Relaxed point defects in V3GaC (Cmcm)

Each is one defect in a periodic cell, named by the atoms that it adds and removes. Nearby atoms may have rearranged, and its site needn't be the most stable one. Unless it was free, the lattice is the bulk crystal's, which may come from another functional.

Fe in place of one V atom (C16FeGa16V47, net moment 2.2 μB), relaxed in r2SCAN:
80
Lattice="5.9421 0 -7.9382 -5.9421 0 -7.9382 0 10.1712 0" pbc="T T T"
C 0 10.162 -15.854
V 0 3.814 -15.565
Fe 0 0.304 -13.892
Ga -1.414 2.477 -13.892
Ga 1.414 2.477 -13.892
Ga 0 7.563 -13.892
V 0 3.814 -12.218
V -1.484 8.863 -12.245
V 1.484 8.863 -12.245
C -2.965 0.002 -11.911
C 2.965 0.002 -11.911
C -1.491 5.095 -11.904
C 1.491 5.095 -11.904
C 0 10.162 -11.93
V -1.466 1.291 -11.579
V 1.466 1.291 -11.579
V -2.975 6.389 -11.584
V 0 6.399 -11.574
V 2.975 6.389 -11.584
Ga -2.971 2.59 -9.923
Ga 0 2.592 -9.922
Ga 2.971 2.59 -9.923
V -1.488 4.69 -9.919
V 1.488 4.69 -9.919
Ga -4.451 7.677 -9.923
Ga -1.492 7.677 -9.923
Ga 1.492 7.677 -9.923
Ga 4.451 7.677 -9.923
V -2.971 9.782 -9.923
V 0 9.766 -9.906
V 2.971 9.782 -9.923
V -4.476 1.291 -8.267
V -1.492 1.307 -8.262
V 1.492 1.307 -8.262
V 4.476 1.291 -8.267
V -2.967 6.389 -8.261
V 0 6.387 -8.272
V 2.967 6.389 -8.261
C -2.977 0.002 -7.934
C 0 0.008 -7.938
C 2.977 0.002 -7.934
C -4.451 5.095 -7.942
C -1.487 5.081 -7.935
C 1.487 5.081 -7.935
C 4.451 5.095 -7.942
V -2.977 3.781 -7.59
V 0 3.78 -7.61
V 2.977 3.781 -7.59
V -4.459 8.863 -7.601
V -1.488 8.874 -7.613
V 1.488 8.874 -7.613
V 4.459 8.863 -7.601
V -2.993 0.422 -5.954
V 0 0.402 -5.954
V 2.993 0.422 -5.954
Ga -1.487 2.493 -5.954
Ga 1.487 2.493 -5.954
V -4.456 5.488 -5.954
V -1.483 5.483 -5.954
V 1.483 5.483 -5.954
V 4.456 5.488 -5.954
Ga -2.961 7.583 -5.954
Ga 0 7.585 -5.954
Ga 2.961 7.583 -5.954
V -2.977 3.781 -4.317
V 0 3.78 -4.297
V 2.977 3.781 -4.317
V -1.488 8.874 -4.294
V 1.488 8.874 -4.294
C 0 0.008 -3.969
C -1.487 5.081 -3.972
C 1.487 5.081 -3.972
V -1.492 1.307 -3.646
V 1.492 1.307 -3.646
V 0 6.387 -3.636
Ga 0 2.592 -1.985
V -1.488 4.69 -1.989
V 1.488 4.69 -1.989
V 0 9.766 -2.001
V 0 6.399 -0.333

Fe in place of one Ga atom (C16FeGa15V48, net moment 2.4 μB), relaxed in r2SCAN:
80
Lattice="5.9421 0 -7.9382 -5.9421 0 -7.9382 0 10.1712 0" pbc="T T T"
C 0.003 0.017 -15.87
V 0.003 3.772 -15.542
V 0.003 0.448 -13.891
V -1.453 5.47 -13.891
V 1.46 5.471 -13.891
Fe 0.001 7.515 -13.89
V -1.454 8.882 -12.274
V 1.46 8.882 -12.274
V 0.003 3.772 -12.24
C 0.003 0.017 -11.911
C -1.482 5.085 -11.909
C 1.488 5.085 -11.91
C -2.965 10.167 -11.905
C 2.971 10.166 -11.905
V -1.487 1.308 -11.573
V 1.493 1.307 -11.574
V -2.963 6.393 -11.571
V 0.003 6.394 -11.625
V 2.969 6.394 -11.57
Ga -2.968 2.589 -9.921
Ga 0.003 2.589 -9.914
Ga 2.974 2.589 -9.922
V -4.457 4.686 -9.92
V -1.479 4.686 -9.924
V 1.485 4.687 -9.924
Ga -1.467 7.677 -9.934
Ga 1.473 7.677 -9.933
V -2.968 9.763 -9.922
V 0.003 9.786 -9.921
V 2.974 9.763 -9.921
V -4.449 1.307 -8.27
V -1.484 1.298 -8.262
V 1.49 1.299 -8.261
V 4.455 1.307 -8.27
V -2.972 6.394 -8.273
V 2.979 6.393 -8.273
V 0.003 6.399 -8.24
C -4.454 5.085 -7.934
C -1.482 5.096 -7.937
C 1.488 5.096 -7.937
C 4.46 5.085 -7.935
C -2.971 10.166 -7.938
C 0.003 10.161 -7.933
C 2.977 10.167 -7.938
V -2.958 3.787 -7.625
V 0.003 3.792 -7.605
V 2.964 3.787 -7.625
V -4.482 8.881 -7.569
V -1.491 8.858 -7.604
V 1.497 8.858 -7.603
V 4.488 8.882 -7.569
V -2.972 0.385 -5.952
V 0.003 0.404 -5.952
V 2.978 0.385 -5.952
Ga -4.429 2.508 -5.953
Ga -1.486 2.499 -5.953
Ga 1.493 2.499 -5.953
Ga 4.436 2.508 -5.953
V -1.492 5.515 -5.953
V 1.499 5.515 -5.953
Ga -3.037 7.57 -5.952
Ga 0.003 7.594 -5.952
Ga 3.044 7.57 -5.952
V -2.958 3.787 -4.28
V 0.003 3.792 -4.3
V 2.964 3.787 -4.28
V -1.491 8.858 -4.301
V 1.497 8.858 -4.302
C -1.482 5.096 -3.968
C 1.488 5.096 -3.968
C 0.003 10.161 -3.972
V 0.003 6.399 -3.665
V -1.484 1.299 -3.643
V 1.49 1.299 -3.643
Ga 0.003 2.589 -1.991
V -1.479 4.686 -1.982
Ga -1.467 7.677 -1.972
Ga 1.474 7.677 -1.972
V 0.003 9.786 -1.983
V 0.003 6.393 -0.282

Fe in place of one C atom (C15FeGa16V48), relaxed in r2SCAN:
80
Lattice="5.9421 0 -7.9382 -5.9421 0 -7.9382 0 10.1712 0" pbc="T T T"
Fe 0.004 1.027 -15.576
V 0.003 3.777 -15.587
Ga -1.405 2.406 -13.932
Ga 1.412 2.407 -13.933
Ga 0.003 7.594 -13.94
V 0.003 0.104 -13.702
V 0.003 3.812 -12.261
V -1.5 8.772 -12.171
V 1.507 8.772 -12.171
C -1.483 5.1 -11.936
C 1.489 5.099 -11.936
C -2.959 10.141 -11.884
C 2.965 10.141 -11.884
C 0.003 10.043 -11.745
V -1.44 1.216 -11.604
V 1.446 1.217 -11.604
V -2.979 6.386 -11.564
V 0.003 6.407 -11.609
V 2.985 6.386 -11.564
Ga -2.745 2.696 -10.052
Ga 2.752 2.695 -10.052
Ga 0.003 2.632 -9.958
V -4.425 4.593 -9.939
V 4.431 4.593 -9.939
V -1.446 4.806 -9.934
V 1.453 4.806 -9.934
Ga -1.479 7.611 -9.889
Ga 1.486 7.611 -9.889
V -2.947 9.682 -9.911
V 2.953 9.683 -9.911
V 0.003 9.672 -9.833
V -4.09 1.431 -8.512
V 4.096 1.431 -8.511
V -1.411 1.286 -8.271
V 1.418 1.286 -8.271
V -2.997 6.4 -8.277
V 3.004 6.4 -8.277
V 0.003 6.42 -8.197
C -4.441 5.062 -7.96
C 4.447 5.062 -7.96
C -1.488 5.103 -7.935
C 1.494 5.103 -7.935
C 0.003 10.128 -7.858
C -2.893 10.154 -7.926
C 2.899 10.154 -7.925
V -2.935 3.762 -7.637
V 0.003 3.795 -7.639
V 2.942 3.761 -7.636
V -1.472 8.83 -7.578
V 1.478 8.831 -7.578
V -4.452 8.943 -7.615
V 4.458 8.943 -7.615
Ga -1.472 2.475 -5.974
Ga 1.478 2.475 -5.974
V -4.46 5.481 -5.981
V -1.487 5.488 -5.953
V 1.494 5.488 -5.953
V 4.466 5.481 -5.981
Ga -2.987 7.584 -5.957
Ga 2.993 7.584 -5.957
V -2.975 0.382 -5.941
V 0.003 0.387 -5.89
V 2.981 0.381 -5.941
Ga 0.003 7.568 -5.89
V -2.997 3.787 -4.392
V 3.003 3.787 -4.392
V 0.003 3.745 -4.304
V -1.474 8.885 -4.292
V 1.48 8.885 -4.292
C -1.494 5.049 -3.974
C 1.5 5.049 -3.974
C 0.003 0.029 -3.887
V -1.527 1.326 -3.594
V 1.533 1.326 -3.594
V 0.003 6.321 -3.628
Ga 0.003 2.539 -1.965
Ga -1.414 7.697 -1.987
Ga 1.421 7.697 -1.987
V 0.003 9.919 -1.864
V 0.003 6.344 -0.369
